Relaxed structures: P63/mmc Cd(0001) on P-6m2 NbN(10-11)

6 cells of Cd(0001) on 4 of NbN(10-11), with [11-20] along [1-210]; the film is strained by −0.8% and −1.1% in the plane and +2.2% along its normal. The learned potential PET-MAD placed the film on the substrate, for up to three pairs of terminations. DFT then relaxed up to 6 Å on each side of the interface, with the rest of the substrate held and the rest of the film rigid, and the same atoms of each slab alone.

The interface (Cd30N28Nb28), relaxed in r2SCAN+rVV10:
86
Lattice="2.9481 0 0 0 15.3732 0 0 0 38.4" pbc="T T F"
N 0 2.883 6.578
N 1.474 6.727 6.578
N 0 10.57 6.578
N 1.474 14.413 6.578
Nb 1.481 1.405 6.824
Nb 0.007 5.249 6.824
Nb 1.481 9.092 6.824
Nb 0.007 12.935 6.824
N 0.001 0.846 8.403
N 1.475 4.689 8.403
N 0.001 8.533 8.403
N 1.475 12.376 8.403
Nb 0.002 3.038 8.7
Nb 1.476 6.882 8.7
Nb 0.002 10.725 8.7
Nb 1.476 14.568 8.7
N 1.474 2.537 10.315
N 0 6.381 10.315
N 1.474 10.224 10.315
N 0 14.067 10.315
Nb 0.001 0.904 10.628
Nb 1.475 4.747 10.628
Nb 0.001 8.59 10.628
Nb 1.475 12.433 10.628
N 1.474 0.394 12.218
N 0 4.238 12.218
N 1.474 8.081 12.218
N 0 11.924 12.218
Nb 1.474 2.599 12.536
Nb 0 6.442 12.536
Nb 1.474 10.285 12.536
Nb 0 14.129 12.536
N 0 2.087 14.118
N 1.474 5.936 14.13
N 0 9.778 14.124
N 1.474 13.618 14.135
Nb 1.474 0.441 14.434
Nb 0 4.3 14.437
Nb 1.474 8.134 14.437
Nb 0 11.986 14.445
N 1.474 3.804 16.037
N 0 7.639 16.046
N 0 15.32 16.045
N 1.474 11.491 16.056
Nb 0 2.144 16.326
Nb 0 9.834 16.343
Nb 1.474 5.992 16.371
Nb 1.474 13.68 16.386
N 1.474 1.673 17.79
N 1.474 9.359 17.818
N 0 5.536 17.868
N 0 13.221 17.886
Nb 1.474 3.821 18.249
Nb 0 0.067 18.258
Nb 0 7.734 18.256
Nb 1.474 11.507 18.274
Cd 2.947 2.471 20.543
Cd 0.001 5.25 20.576
Cd 0.001 10.123 20.637
Cd 2.948 12.961 20.665
Cd 1.473 0.041 20.939
Cd 1.474 7.649 20.927
Cd 1.47 3.857 23.287
Cd 2.943 1.269 23.447
Cd 2.943 6.447 23.489
Cd 1.467 9.043 23.526
Cd 2.941 11.535 23.549
Cd 1.467 14.038 23.576
Cd 1.468 0.426 26.24
Cd 2.942 2.988 26.24
Cd 1.468 5.551 26.24
Cd 2.942 8.113 26.24
Cd 1.468 10.675 26.24
Cd 2.942 13.237 26.24
Cd 2.942 1.282 29.045
Cd 1.468 3.845 29.045
Cd 2.942 6.407 29.045
Cd 1.468 8.969 29.045
Cd 2.942 11.531 29.045
Cd 1.468 14.093 29.045
Cd 1.464 0.426 31.891
Cd 2.938 2.988 31.891
Cd 1.464 5.55 31.891
Cd 2.938 8.112 31.891
Cd 1.464 10.675 31.891
Cd 2.938 13.237 31.891

The strained slab of P63/mmc Cd(0001) alone (Cd30), relaxed in r2SCAN+rVV10:
30
Lattice="2.9481 0 0 0 15.3732 0 0 0 25.6" pbc="T T F"
Cd 1.468 0.456 7.324
Cd 2.942 3.018 7.324
Cd 1.468 5.58 7.324
Cd 2.942 8.143 7.324
Cd 1.468 10.705 7.324
Cd 2.942 13.267 7.324
Cd 2.944 1.31 10.073
Cd 1.47 3.872 10.073
Cd 2.944 6.434 10.073
Cd 1.47 8.997 10.073
Cd 2.944 11.559 10.073
Cd 1.47 14.121 10.073
Cd 1.471 0.456 12.788
Cd 2.945 3.018 12.788
Cd 1.471 5.58 12.788
Cd 2.945 8.143 12.788
Cd 1.471 10.705 12.788
Cd 2.945 13.267 12.788
Cd 2.945 1.312 15.593
Cd 1.471 3.875 15.593
Cd 2.945 6.437 15.593
Cd 1.471 8.999 15.593
Cd 2.945 11.561 15.593
Cd 1.471 14.123 15.593
Cd 1.467 0.456 18.44
Cd 2.941 3.018 18.44
Cd 1.467 5.58 18.44
Cd 2.941 8.142 18.44
Cd 1.467 10.704 18.44
Cd 2.941 13.267 18.44
